Relaxed structures: Pnma Cr3C2(001) on Fm-3m Cu(111)

7 cells of Cr3C2(001) on 20 of Cu(111), with [1-30] along [10-1]; the film is strained by +3.1% and +0.9% in the plane and −1.6% along its normal. The learned potential PET-MAD placed the film on the substrate, for up to three pairs of terminations. DFT then relaxed up to 6 Å on each side of the interface, with the rest of the substrate held and the rest of the film rigid, and the same atoms of each slab alone.

The interface (56 C, 84 Cr and 120 Cu atoms), relaxed in r2SCAN+rVV10:
260
Lattice="-10.0957 0 0 3.7859 -10.929 0 0 0 35.84" pbc="T T F"
Cu -5.047 -10.205 7.002
Cu -2.523 -10.205 7.002
Cu 0.001 -10.205 7.002
Cu 2.524 -10.205 7.002
Cu -6.309 -8.019 7.002
Cu -3.785 -8.019 7.002
Cu -1.261 -8.019 7.002
Cu 1.262 -8.019 7.002
Cu -7.571 -5.834 7.002
Cu -5.047 -5.834 7.002
Cu -2.523 -5.834 7.002
Cu 0.001 -5.834 7.002
Cu -6.309 -3.648 7.002
Cu -3.785 -3.648 7.002
Cu -1.261 -3.648 7.002
Cu 1.262 -3.648 7.002
Cu -7.571 -1.462 7.002
Cu -5.047 -1.462 7.002
Cu -2.523 -1.462 7.002
Cu 0.001 -1.462 7.002
Cu -6.31 -9.477 9.03
Cu -3.786 -9.477 9.03
Cu -1.262 -9.477 9.03
Cu 1.262 -9.477 9.03
Cu -5.048 -7.291 9.03
Cu -2.524 -7.291 9.03
Cu 0 -7.291 9.03
Cu 2.524 -7.291 9.03
Cu -6.31 -5.106 9.03
Cu -3.786 -5.106 9.03
Cu -1.262 -5.106 9.03
Cu 1.262 -5.106 9.03
Cu -7.572 -2.92 9.03
Cu -5.048 -2.92 9.03
Cu -2.524 -2.92 9.03
Cu 0 -2.92 9.03
Cu -8.834 -0.734 9.03
Cu -6.31 -0.734 9.03
Cu -3.786 -0.734 9.03
Cu -1.262 -0.734 9.03
Cu -6.305 -10.927 11.062
Cu -3.781 -10.927 11.062
Cu -1.257 -10.927 11.062
Cu 1.267 -10.927 11.062
Cu -5.043 -8.741 11.062
Cu -2.519 -8.741 11.062
Cu 0.005 -8.741 11.062
Cu 2.529 -8.741 11.062
Cu -6.305 -6.555 11.062
Cu -3.781 -6.555 11.062
Cu -1.257 -6.555 11.062
Cu 1.267 -6.555 11.062
Cu -7.567 -4.369 11.062
Cu -5.043 -4.369 11.062
Cu -2.519 -4.369 11.062
Cu 0.005 -4.369 11.062
Cu -8.829 -2.184 11.062
Cu -6.305 -2.184 11.062
Cu -3.781 -2.184 11.062
Cu -1.257 -2.184 11.062
Cu -5.05 -10.197 13.122
Cu -2.527 -10.194 13.092
Cu 0.003 -10.2 13.109
Cu 2.531 -10.204 13.111
Cu -6.313 -8.016 13.121
Cu -3.769 -8.005 13.095
Cu -1.245 -8.008 13.123
Cu 1.271 -8.005 13.109
Cu -7.575 -5.824 13.119
Cu -5.05 -5.83 13.08
Cu -2.514 -5.828 13.096
Cu 0.02 -5.833 13.111
Cu -8.826 -3.644 13.121
Cu -6.296 -3.633 13.104
Cu -3.776 -3.631 13.106
Cu -1.25 -3.638 13.104
Cu -7.571 -1.454 13.111
Cu -2.498 -1.456 13.118
Cu -5.027 -1.447 13.097
Cu 0.014 -1.446 13.118
Cu -1.302 -9.508 15.142
Cu 1.267 -9.451 15.124
Cu -3.791 -9.434 15.131
Cu -5.03 -7.305 15.122
Cu -6.306 -5.096 15.124
Cu -3.812 -5.128 15.096
Cu -1.23 -5.106 15.116
Cu -6.283 -0.746 15.119
Cu -6.341 -9.501 15.19
Cu -7.57 -7.261 15.199
Cu -2.498 -7.271 15.176
Cu 0.029 -7.288 15.198
Cu 1.251 -5.112 15.218
Cu -7.552 -2.933 15.154
Cu -5.029 -2.87 15.155
Cu -2.519 -2.934 15.169
Cu 0.011 -2.89 15.154
Cu -8.811 -0.718 15.211
Cu -3.721 -0.738 15.168
Cu -1.22 -0.731 15.204
Cu -3.646 -10.823 17.108
Cu -0.128 -8.829 17.118
Cu -6.191 -6.526 17.146
Cu -2.581 -4.511 17.083
Cu -5.06 -4.287 17.122
Cu 1.389 -10.809 17.189
Cu -5.155 -8.802 17.183
Cu 2.477 -8.655 17.244
Cu -3.788 -6.604 17.241
Cu -1.199 -6.51 17.22
Cu -7.565 -4.459 17.234
Cu -0.05 -4.258 17.219
Cu -8.775 -2.222 17.208
Cu -6.379 -2.193 17.248
Cu -1.359 -2.185 17.237
Cu -4.952 -0.141 17.201
Cu -2.567 -8.661 17.276
Cu -3.765 -2.211 17.323
Cu 1.21 -6.537 17.467
Cu -9.991 -0.102 17.498
Cr -1.694 -10.053 19.297
Cr 0.754 -8.557 19.301
Cr -7.051 -7.04 19.315
Cr -4.748 -5.43 19.278
Cr -2.362 -3.817 19.305
Cr 0.007 -2.322 19.316
Cr -7.806 -0.816 19.276
Cr -4.63 -8.015 19.438
Cr -2.352 -6.508 19.442
Cr -7.748 -3.309 19.438
Cr -3.093 -0.33 19.438
Cr 3.074 -9.595 19.463
Cr 0.024 -4.996 19.48
Cr -5.335 -1.802 19.457
C 1.159 -6.684 19.727
C -9.684 -0.42 19.706
C -6.571 -5.178 19.84
C -4.218 -3.611 19.837
C -1.876 -2.027 19.834
C -3.504 -9.879 19.85
C -1.143 -8.297 19.854
C 1.564 -9.918 20.689
C -6.152 -8.325 20.709
C -3.84 -6.736 20.72
C -1.51 -5.201 20.691
C 0.854 -3.654 20.702
C -6.876 -2.069 20.708
C -4.583 -0.489 20.715
Cr -5.074 -10.013 20.985
Cr -2.746 -8.433 21.002
Cr -0.395 -6.897 20.993
Cr -8.136 -5.324 20.989
Cr -5.808 -3.759 20.994
Cr -3.461 -2.2 21.015
Cr -1.106 -0.645 20.992
Cr -0.328 -9.539 21.332
Cr 1.991 -7.965 21.343
Cr -5.759 -6.421 21.344
Cr -3.408 -4.839 21.334
Cr -1.059 -3.296 21.344
Cr -8.83 -1.712 21.334
Cr -6.489 -0.177 21.34
C -6.342 -10.655 22.532
C -4.009 -9.08 22.541
C -1.666 -7.513 22.545
C 0.691 -5.975 22.538
C -7.075 -4.394 22.542
C -4.73 -2.835 22.55
C -2.384 -1.272 22.551
Cr 1.72 -10.114 22.765
Cr -6.028 -8.557 22.769
Cr -3.689 -6.989 22.778
Cr -1.34 -5.434 22.769
Cr 1.001 -3.87 22.767
Cr -6.756 -2.306 22.772
Cr -4.409 -0.743 22.777
Cr -4.495 -10.902 23.274
Cr -2.151 -9.338 23.275
Cr 0.191 -7.786 23.274
Cr -7.556 -6.22 23.272
Cr -5.218 -4.658 23.273
Cr -2.869 -3.1 23.278
Cr -0.525 -1.539 23.272
C -0.13 -9.861 23.516
C 2.223 -8.318 23.527
C -5.539 -6.743 23.518
C -3.195 -5.178 23.514
C -0.846 -3.625 23.522
C -8.599 -2.064 23.525
C -6.261 -0.494 23.515
Cr 3.524 -10.306 24.698
Cr -4.228 -8.745 24.698
Cr -1.885 -7.184 24.698
Cr 0.459 -5.622 24.698
Cr -7.293 -4.061 24.698
Cr -4.949 -2.5 24.698
Cr -2.606 -0.939 24.698
Cr -1.178 -10.833 25.048
Cr 1.165 -9.272 25.048
Cr -6.587 -7.71 25.048
Cr -4.243 -6.149 25.048
Cr -1.899 -4.588 25.048
Cr 0.444 -3.027 25.048
Cr -7.308 -1.465 25.048
C -4.649 -10.667 25.295
C -2.305 -9.106 25.295
C 0.039 -7.545 25.295
C -7.713 -5.984 25.295
C -5.37 -4.422 25.295
C -3.026 -2.861 25.295
C -0.683 -1.3 25.295
C 0.306 -10.529 26.381
C 2.649 -8.967 26.381
C -5.103 -7.406 26.381
C -2.759 -5.845 26.381
C -0.415 -4.284 26.381
C -8.167 -2.722 26.381
C -5.824 -1.161 26.381
Cr -3.158 -10.375 26.646
Cr -0.815 -8.814 26.646
Cr 1.529 -7.253 26.646
Cr -6.223 -5.691 26.646
Cr -3.879 -4.13 26.646
Cr -1.536 -2.569 26.646
Cr -9.288 -1.007 26.646
Cr -5.495 -9.371 26.79
Cr -3.151 -7.81 26.79
Cr -0.807 -6.249 26.79
Cr 1.536 -4.688 26.79
Cr -6.216 -3.126 26.79
Cr -3.872 -1.565 26.79
Cr -1.528 -0.004 26.79
C -1.79 -9.889 28.227
C 0.554 -8.328 28.227
C -7.198 -6.766 28.227
C -4.855 -5.205 28.227
C -2.511 -3.644 28.227
C -0.167 -2.083 28.227
C -7.919 -0.521 28.227
Cr 0.215 -10.397 28.365
Cr 2.558 -8.836 28.365
Cr -5.194 -7.275 28.365
Cr -2.85 -5.713 28.365
Cr -0.507 -4.152 28.365
Cr -8.259 -2.591 28.365
Cr -5.915 -1.03 28.365
Cr -3.737 -9.481 28.698
Cr -1.393 -7.92 28.698
Cr 0.95 -6.359 28.698
Cr -6.802 -4.797 28.698
Cr -4.458 -3.236 28.698
Cr -2.115 -1.675 28.698
Cr -9.867 -0.114 28.698
C 2.086 -10.677 28.872
C -5.666 -9.116 28.872
C -3.322 -7.555 28.872
C -0.979 -5.993 28.872
C 1.365 -4.432 28.872
C -6.387 -2.871 28.872
C -4.043 -1.31 28.872

The strained slab of Pnma Cr3C2(001) alone (56 C and 84 Cr atoms), relaxed in r2SCAN+rVV10:
140
Lattice="-10.0957 0 0 3.7859 -10.929 0 0 0 23.04" pbc="T T F"
Cr -1.625 -10.133 6.758
Cr 0.718 -8.572 6.758
Cr -7.034 -7.011 6.758
Cr -4.69 -5.449 6.758
Cr -2.347 -3.888 6.758
Cr -0.003 -2.327 6.758
Cr -7.755 -0.766 6.758
Cr 3.049 -9.554 6.93
Cr -4.703 -7.993 6.93
Cr -2.359 -6.432 6.93
Cr -0.016 -4.871 6.93
Cr -7.768 -3.309 6.93
Cr -5.424 -1.748 6.93
Cr -3.08 -0.187 6.93
C -3.533 -9.795 7.153
C -1.189 -8.234 7.153
C 1.154 -6.672 7.153
C -6.598 -5.111 7.153
C -4.254 -3.55 7.153
C -1.91 -1.989 7.153
C -9.662 -0.428 7.153
C 1.561 -9.852 8.15
C -6.191 -8.29 8.15
C -3.848 -6.729 8.15
C -1.504 -5.168 8.15
C 0.84 -3.607 8.15
C -6.912 -2.046 8.15
C -4.569 -0.484 8.15
Cr -5.09 -9.981 8.381
Cr -2.747 -8.42 8.381
Cr -0.403 -6.859 8.381
Cr -8.155 -5.297 8.381
Cr -5.811 -3.736 8.381
Cr -3.468 -2.175 8.381
Cr -1.124 -0.613 8.381
Cr -0.377 -9.478 8.735
Cr 1.967 -7.916 8.735
Cr -5.785 -6.355 8.735
Cr -3.441 -4.794 8.735
Cr -1.098 -3.233 8.735
Cr -8.85 -1.671 8.735
Cr -6.506 -0.11 8.735
C -6.354 -10.626 9.936
C -4.011 -9.065 9.936
C -1.667 -7.503 9.936
C 0.677 -5.942 9.936
C -7.075 -4.381 9.936
C -4.732 -2.82 9.936
C -2.388 -1.258 9.936
Cr 1.713 -10.087 10.191
Cr -6.039 -8.525 10.191
Cr -3.695 -6.964 10.191
Cr -1.352 -5.403 10.191
Cr 0.992 -3.842 10.191
Cr -6.76 -2.28 10.191
Cr -4.416 -0.719 10.191
Cr -4.509 -10.871 10.682
Cr -2.165 -9.31 10.682
Cr 0.179 -7.749 10.682
Cr -7.574 -6.188 10.682
Cr -5.23 -4.626 10.682
Cr -2.886 -3.065 10.682
Cr -0.542 -1.504 10.682
C -0.14 -9.837 10.927
C 2.203 -8.276 10.927
C -5.549 -6.714 10.927
C -3.205 -5.153 10.927
C -0.861 -3.592 10.927
C -8.614 -2.031 10.927
C -6.27 -0.469 10.927
Cr 3.512 -10.278 12.107
Cr -4.24 -8.717 12.107
Cr -1.896 -7.155 12.107
Cr 0.447 -5.594 12.107
Cr -7.305 -4.033 12.107
Cr -4.961 -2.472 12.107
Cr -2.617 -0.91 12.107
Cr -1.19 -10.805 12.457
Cr 1.154 -9.243 12.457
Cr -6.598 -7.682 12.457
Cr -4.255 -6.121 12.457
Cr -1.911 -4.559 12.457
Cr 0.433 -2.998 12.457
Cr -7.319 -1.437 12.457
C -4.66 -10.639 12.704
C -2.317 -9.078 12.704
C 0.027 -7.517 12.704
C -7.725 -5.955 12.704
C -5.381 -4.394 12.704
C -3.038 -2.833 12.704
C -0.694 -1.272 12.704
C 0.294 -10.5 13.79
C 2.638 -8.939 13.79
C -5.114 -7.378 13.79
C -2.77 -5.817 13.79
C -0.427 -4.255 13.79
C -8.179 -2.694 13.79
C -5.835 -1.133 13.79
Cr -3.17 -10.347 14.055
Cr -0.826 -8.786 14.055
Cr 1.517 -7.224 14.055
Cr -6.235 -5.663 14.055
Cr -3.891 -4.102 14.055
Cr -1.547 -2.54 14.055
Cr -9.3 -0.979 14.055
Cr 2.246 -10.904 14.199
Cr -5.506 -9.343 14.199
Cr -3.162 -7.782 14.199
Cr -0.819 -6.221 14.199
Cr 1.525 -4.659 14.199
Cr -6.227 -3.098 14.199
Cr -3.884 -1.537 14.199
C -1.801 -9.861 15.636
C 0.542 -8.299 15.636
C -7.21 -6.738 15.636
C -4.866 -5.177 15.636
C -2.522 -3.615 15.636
C -0.179 -2.054 15.636
C -7.931 -0.493 15.636
Cr 0.203 -10.369 15.774
Cr 2.547 -8.808 15.774
Cr -5.205 -7.246 15.774
Cr -2.862 -5.685 15.774
Cr -0.518 -4.124 15.774
Cr -8.27 -2.562 15.774
Cr -5.926 -1.001 15.774
Cr -3.749 -9.453 16.107
Cr -1.405 -7.892 16.107
Cr 0.939 -6.33 16.107
Cr -6.813 -4.769 16.107
Cr -4.47 -3.208 16.107
Cr -2.126 -1.646 16.107
Cr -9.878 -0.085 16.107
C 2.075 -10.649 16.281
C -5.677 -9.088 16.281
C -3.334 -7.526 16.281
C -0.99 -5.965 16.281
C 1.354 -4.404 16.281
C -6.399 -2.843 16.281
C -4.055 -1.281 16.281

The interface (56 C, 84 Cr and 120 Cu atoms), relaxed in r2SCAN+rVV10:
260
Lattice="-10.0957 0 0 3.7859 -10.929 0 0 0 35.84" pbc="T T F"
Cu -5.047 -10.205 7.076
Cu -2.523 -10.205 7.076
Cu 0.001 -10.205 7.076
Cu 2.524 -10.205 7.076
Cu -6.309 -8.019 7.076
Cu -3.785 -8.019 7.076
Cu -1.261 -8.019 7.076
Cu 1.262 -8.019 7.076
Cu -7.571 -5.834 7.076
Cu -5.047 -5.834 7.076
Cu -2.523 -5.834 7.076
Cu 0.001 -5.834 7.076
Cu -6.309 -3.648 7.076
Cu -3.785 -3.648 7.076
Cu -1.261 -3.648 7.076
Cu 1.262 -3.648 7.076
Cu -7.571 -1.462 7.076
Cu -5.047 -1.462 7.076
Cu -2.523 -1.462 7.076
Cu 0.001 -1.462 7.076
Cu -6.31 -9.477 9.104
Cu -3.786 -9.477 9.104
Cu -1.262 -9.477 9.104
Cu 1.262 -9.477 9.104
Cu -5.048 -7.291 9.104
Cu -2.524 -7.291 9.104
Cu 0 -7.291 9.104
Cu 2.524 -7.291 9.104
Cu -6.31 -5.106 9.104
Cu -3.786 -5.106 9.104
Cu -1.262 -5.106 9.104
Cu 1.262 -5.106 9.104
Cu -7.572 -2.92 9.104
Cu -5.048 -2.92 9.104
Cu -2.524 -2.92 9.104
Cu 0 -2.92 9.104
Cu -8.834 -0.734 9.104
Cu -6.31 -0.734 9.104
Cu -3.786 -0.734 9.104
Cu -1.262 -0.734 9.104
Cu -6.305 -10.927 11.136
Cu -3.781 -10.927 11.136
Cu -1.257 -10.927 11.136
Cu 1.267 -10.927 11.136
Cu -5.043 -8.741 11.136
Cu -2.519 -8.741 11.136
Cu 0.005 -8.741 11.136
Cu 2.529 -8.741 11.136
Cu -6.305 -6.555 11.136
Cu -3.781 -6.555 11.136
Cu -1.257 -6.555 11.136
Cu 1.267 -6.555 11.136
Cu -7.567 -4.369 11.136
Cu -5.043 -4.369 11.136
Cu -2.519 -4.369 11.136
Cu 0.005 -4.369 11.136
Cu -8.829 -2.184 11.136
Cu -6.305 -2.184 11.136
Cu -3.781 -2.184 11.136
Cu -1.257 -2.184 11.136
Cu 0.025 -10.183 13.146
Cu -1.254 -8.011 13.143
Cu -2.508 -5.812 13.144
Cu -5.051 -10.215 13.203
Cu -2.528 -10.212 13.177
Cu 2.545 -10.199 13.204
Cu -6.29 -8.02 13.206
Cu -3.802 -8.024 13.188
Cu 1.287 -8.015 13.189
Cu -7.556 -5.842 13.201
Cu -5.046 -5.84 13.203
Cu 0.018 -5.824 13.188
Cu -6.324 -3.657 13.2
Cu -8.808 -3.648 13.208
Cu -3.785 -3.646 13.153
Cu -1.235 -3.635 13.171
Cu -7.561 -1.468 13.208
Cu -5.049 -1.457 13.168
Cu -2.509 -1.45 13.159
Cu 0.023 -1.468 13.194
Cu -1.247 -9.482 15.148
Cu -2.529 -7.257 15.126
Cu -3.774 -0.687 15.146
Cu -3.809 -9.509 15.241
Cu -0.013 -7.323 15.191
Cu -3.754 -5.112 15.196
Cu -1.243 -5.087 15.215
Cu -5.064 -2.934 15.175
Cu -2.525 -2.932 15.16
Cu -1.25 -0.766 15.216
Cu -6.286 -9.462 15.294
Cu 1.292 -9.488 15.26
Cu -7.533 -7.32 15.269
Cu -5.034 -7.302 15.336
Cu -6.306 -5.126 15.295
Cu 1.293 -5.129 15.252
Cu 0.049 -2.953 15.265
Cu -7.551 -2.906 15.339
Cu -8.811 -0.76 15.279
Cu -6.284 -0.754 15.273
Cu -2.499 -8.665 17.053
Cu -3.818 -2.101 17.069
Cu -1.234 -10.898 17.241
Cu 1.186 -6.676 17.181
Cu -1.293 -6.543 17.2
Cu -4.939 -4.343 17.198
Cu -1.301 -2.302 17.192
Cu -0.044 -0.013 17.222
Cu -3.717 -10.927 17.337
Cu -0.015 -8.842 17.261
Cu -3.734 -6.55 17.297
Cu 0.039 -4.489 17.322
Cu -2.495 -4.367 17.269
Cu -2.5 -0.08 17.296
Cu 2.498 -8.804 17.382
Cu -6.315 -6.54 17.426
Cu -7.602 -4.344 17.381
Cu -8.877 -2.181 17.431
Cu -6.227 -2.227 17.477
Cu -5.02 -8.72 17.595
C -0.939 -9.539 19.201
C 1.42 -7.94 19.196
C -4.013 -4.864 19.19
C -1.652 -3.272 19.203
Cr -3.59 -2.917 19.326
C -9.418 -1.69 19.338
C -7.086 -0.147 19.334
Cr -5.235 -10.672 19.413
Cr -2.888 -9.139 19.366
Cr -0.527 -7.545 19.36
C -6.37 -6.362 19.403
Cr 1.801 -5.953 19.399
Cr -5.97 -4.42 19.403
Cr -1.256 -1.256 19.389
Cr 0.952 -9.808 19.701
Cr -2.114 -5.174 19.71
Cr 0.221 -3.554 19.739
Cr -5.199 -0.493 19.739
Cr -6.801 -8.252 19.759
Cr -4.484 -6.712 19.753
Cr -7.532 -2.024 19.764
C 2.95 -10.31 20.05
C -4.813 -8.747 19.988
C -2.44 -7.23 20.045
C -0.105 -5.647 20.043
C -7.874 -4.062 20.023
C -5.516 -2.526 20.026
C -3.159 -0.987 20.035
Cr -3.439 -10.831 21.348
Cr -1.101 -9.269 21.298
Cr 1.226 -7.706 21.309
Cr -4.158 -4.581 21.304
Cr -1.836 -3.031 21.297
Cr -6.514 -6.145 21.373
Cr -9.587 -1.459 21.356
Cr -5.805 -9.802 21.532
Cr -3.453 -8.241 21.519
Cr -1.114 -6.684 21.524
Cr 1.218 -5.112 21.531
Cr -6.523 -3.557 21.535
Cr -4.169 -2.002 21.513
Cr -1.847 -0.429 21.526
C 0.818 -9.63 21.769
C -6.94 -8.073 21.799
C -4.581 -6.508 21.793
C -2.24 -4.957 21.766
C 0.089 -3.384 21.79
C -7.654 -1.826 21.802
C -5.298 -0.271 21.779
C -4.303 -9.518 22.857
C -1.965 -7.96 22.855
C 0.378 -6.395 22.859
C -7.372 -4.834 22.864
C -5.024 -3.273 22.855
C -2.688 -1.714 22.856
C -0.343 -0.147 22.863
Cr -0.031 -10.902 23.11
Cr 2.305 -9.345 23.114
Cr -5.434 -7.784 23.118
Cr -3.091 -6.219 23.112
Cr -0.759 -4.66 23.112
Cr -8.506 -3.102 23.119
Cr -6.152 -1.536 23.118
Cr -2.373 -9.88 23.418
Cr -0.039 -8.322 23.411
Cr 2.3 -6.766 23.422
Cr -5.436 -5.195 23.423
Cr -3.099 -3.639 23.41
Cr -0.767 -2.079 23.416
Cr -8.507 -0.515 23.427
C 1.265 -10.31 24.642
C -6.487 -8.749 24.642
C -4.144 -7.187 24.642
C -1.8 -5.626 24.642
C 0.544 -4.065 24.642
C -7.208 -2.504 24.642
C -4.865 -0.942 24.642
Cr 3.308 -10.876 24.868
Cr -4.444 -9.315 24.868
Cr -2.101 -7.754 24.868
Cr 0.243 -6.192 24.868
Cr -7.509 -4.631 24.868
Cr -5.166 -3.07 24.868
Cr -2.822 -1.508 24.868
Cr -0.605 -10.023 25.361
Cr 1.738 -8.462 25.361
Cr -6.014 -6.901 25.361
Cr -3.67 -5.34 25.361
Cr -1.326 -3.778 25.361
Cr -9.078 -2.217 25.361
Cr -6.735 -0.656 25.361
C -2.622 -9.517 25.633
C -0.279 -7.955 25.633
C 2.065 -6.394 25.633
C -5.687 -4.833 25.633
C -3.344 -3.272 25.633
C -1 -1.71 25.633
C -8.752 -0.149 25.633
Cr 1.511 -10.69 26.794
Cr -6.242 -9.129 26.794
Cr -3.898 -7.567 26.794
Cr -1.554 -6.006 26.794
Cr 0.789 -4.445 26.794
Cr -6.963 -2.883 26.794
Cr -4.619 -1.322 26.794
Cr -3.881 -10.161 27.231
Cr -1.537 -8.599 27.231
Cr 0.807 -7.038 27.231
Cr -6.945 -5.477 27.231
Cr -4.602 -3.916 27.231
Cr -2.258 -2.354 27.231
Cr 0.086 -0.793 27.231
C -0.437 -10.296 27.379
C 1.907 -8.735 27.379
C -5.845 -7.174 27.379
C -3.502 -5.612 27.379
C -1.158 -4.051 27.379
C -8.91 -2.49 27.379
C -6.566 -0.929 27.379
C -5.442 -10.351 28.412
C -3.098 -8.789 28.412
C -0.754 -7.228 28.412
C 1.589 -5.667 28.412
C -6.163 -4.106 28.412
C -3.819 -2.544 28.412
C -1.476 -0.983 28.412
Cr -1.908 -10.619 28.64
Cr 0.435 -9.058 28.64
Cr -7.317 -7.497 28.64
Cr -4.973 -5.936 28.64
Cr -2.629 -4.374 28.64
Cr -0.286 -2.813 28.64
Cr -8.038 -1.252 28.64
Cr 2.739 -10.011 28.792
Cr -5.013 -8.45 28.792
Cr -2.669 -6.889 28.792
Cr -0.325 -5.327 28.792
Cr -8.077 -3.766 28.792
Cr -5.734 -2.205 28.792
Cr -3.39 -0.644 28.792

The strained slab of Pnma Cr3C2(001) alone (56 C and 84 Cr atoms), relaxed in r2SCAN+rVV10:
140
Lattice="-10.0957 0 0 3.7859 -10.929 0 0 0 23.04" pbc="T T F"
C -0.979 -9.464 6.804
C 1.365 -7.903 6.804
C -6.387 -6.341 6.804
C -4.044 -4.78 6.804
C -1.7 -3.219 6.804
C -9.452 -1.657 6.804
C -7.108 -0.096 6.804
Cr -5.238 -10.678 6.939
Cr -2.894 -9.116 6.939
Cr -0.551 -7.555 6.939
Cr 1.793 -5.994 6.939
Cr -5.959 -4.433 6.939
Cr -3.615 -2.871 6.939
Cr -1.272 -1.31 6.939
Cr 0.905 -9.762 7.27
Cr -6.847 -8.201 7.27
Cr -4.503 -6.64 7.27
Cr -2.159 -5.078 7.27
Cr 0.184 -3.517 7.27
Cr -7.568 -1.956 7.27
Cr -5.224 -0.395 7.27
C 2.903 -10.256 7.438
C -4.849 -8.695 7.438
C -2.505 -7.133 7.438
C -0.162 -5.572 7.438
C -7.914 -4.011 7.438
C -5.57 -2.45 7.438
C -3.226 -0.888 7.438
Cr -3.466 -10.81 8.848
Cr -1.123 -9.249 8.848
Cr 1.221 -7.687 8.848
Cr -6.531 -6.126 8.848
Cr -4.187 -4.565 8.848
Cr -1.844 -3.003 8.848
Cr 0.5 -1.442 8.848
Cr -5.815 -9.79 8.99
Cr -3.472 -8.229 8.99
Cr -1.128 -6.667 8.99
Cr 1.216 -5.106 8.99
Cr -6.536 -3.545 8.99
Cr -4.193 -1.984 8.99
Cr -1.849 -0.422 8.99
C 0.815 -9.629 9.271
C -6.937 -8.068 9.271
C -4.593 -6.507 9.271
C -2.25 -4.946 9.271
C 0.094 -3.384 9.271
C -7.658 -1.823 9.271
C -5.315 -0.262 9.271
C -4.324 -9.496 10.337
C -1.98 -7.935 10.337
C 0.364 -6.374 10.337
C -7.388 -4.813 10.337
C -5.045 -3.251 10.337
C -2.701 -1.69 10.337
C -0.357 -0.129 10.337
Cr -0.042 -10.893 10.595
Cr 2.302 -9.331 10.595
Cr -5.45 -7.77 10.595
Cr -3.106 -6.209 10.595
Cr -0.763 -4.647 10.595
Cr -8.515 -3.086 10.595
Cr -6.171 -1.525 10.595
Cr -2.396 -9.863 10.923
Cr -0.052 -8.302 10.923
Cr 2.292 -6.741 10.923
Cr -5.46 -5.179 10.923
Cr -3.117 -3.618 10.923
Cr -0.773 -2.057 10.923
Cr -8.525 -0.495 10.923
C 1.245 -10.287 12.128
C -6.507 -8.725 12.128
C -4.163 -7.164 12.128
C -1.819 -5.603 12.128
C 0.524 -4.042 12.128
C -7.228 -2.48 12.128
C -4.884 -0.919 12.128
Cr 3.288 -10.853 12.354
Cr -4.464 -9.291 12.354
Cr -2.12 -7.73 12.354
Cr 0.223 -6.169 12.354
Cr -7.529 -4.608 12.354
Cr -5.185 -3.046 12.354
Cr -2.841 -1.485 12.354
Cr -0.625 -10 12.847
Cr 1.719 -8.439 12.847
Cr -6.033 -6.878 12.847
Cr -3.689 -5.316 12.847
Cr -1.346 -3.755 12.847
Cr -9.098 -2.194 12.847
Cr -6.754 -0.632 12.847
C -2.642 -9.493 13.118
C -0.298 -7.932 13.118
C 2.046 -6.371 13.118
C -5.707 -4.809 13.118
C -3.363 -3.248 13.118
C -1.019 -1.687 13.118
C -8.771 -0.126 13.118
Cr 1.491 -10.666 14.28
Cr -6.261 -9.105 14.28
Cr -3.917 -7.544 14.28
Cr -1.574 -5.983 14.28
Cr 0.77 -4.421 14.28
Cr -6.982 -2.86 14.28
Cr -4.638 -1.299 14.28
Cr -3.9 -10.137 14.717
Cr -1.556 -8.576 14.717
Cr 0.787 -7.015 14.717
Cr -6.965 -5.454 14.717
Cr -4.621 -3.892 14.717
Cr -2.277 -2.331 14.717
Cr 0.066 -0.77 14.717
C -0.456 -10.273 14.865
C 1.887 -8.712 14.865
C -5.865 -7.151 14.865
C -3.521 -5.589 14.865
C -1.177 -4.028 14.865
C -8.929 -2.467 14.865
C -6.586 -0.905 14.865
C -5.461 -10.327 15.898
C -3.117 -8.766 15.898
C -0.774 -7.205 15.898
C 1.57 -5.644 15.898
C -6.182 -4.082 15.898
C -3.838 -2.521 15.898
C -1.495 -0.96 15.898
Cr -1.927 -10.596 16.126
Cr 0.416 -9.035 16.126
Cr -7.336 -7.473 16.126
Cr -4.992 -5.912 16.126
Cr -2.649 -4.351 16.126
Cr -0.305 -2.79 16.126
Cr -8.057 -1.228 16.126
Cr 2.72 -9.988 16.277
Cr -5.032 -8.427 16.277
Cr -2.688 -6.865 16.277
Cr -0.345 -5.304 16.277
Cr -8.097 -3.743 16.277
Cr -5.753 -2.182 16.277
Cr -3.409 -0.62 16.277
